Relaxed structures from a DFT study of the gas-phase oxidative addition IrH(CO)3 + SiH4 → IrH2(SiH3)(CO)3

They can include metastable forms and fragments. Learned potentials proposed many of the starting structures.

A free molecule (3 C, 5 H, 1 Ir, 3 O and 1 Si atoms, singlet), relaxed in ωB97X-D3(BJ):
13
pbc="F F F"
Ir -0.351 -0.427 -0.215
C 1.304 -0.769 -1.216
O 2.264 -0.877 -1.812
C -1.572 -1.804 -0.945
O -2.33 -2.527 -1.379
C 0.141 -1.194 1.525
O 0.406 -1.556 2.567
H -1.644 0.232 0.507
H -0.82 0.532 -1.435
Si 0.496 1.723 0.477
H 1.751 2.091 -0.241
H -0.474 2.821 0.235
H 0.83 1.756 1.931
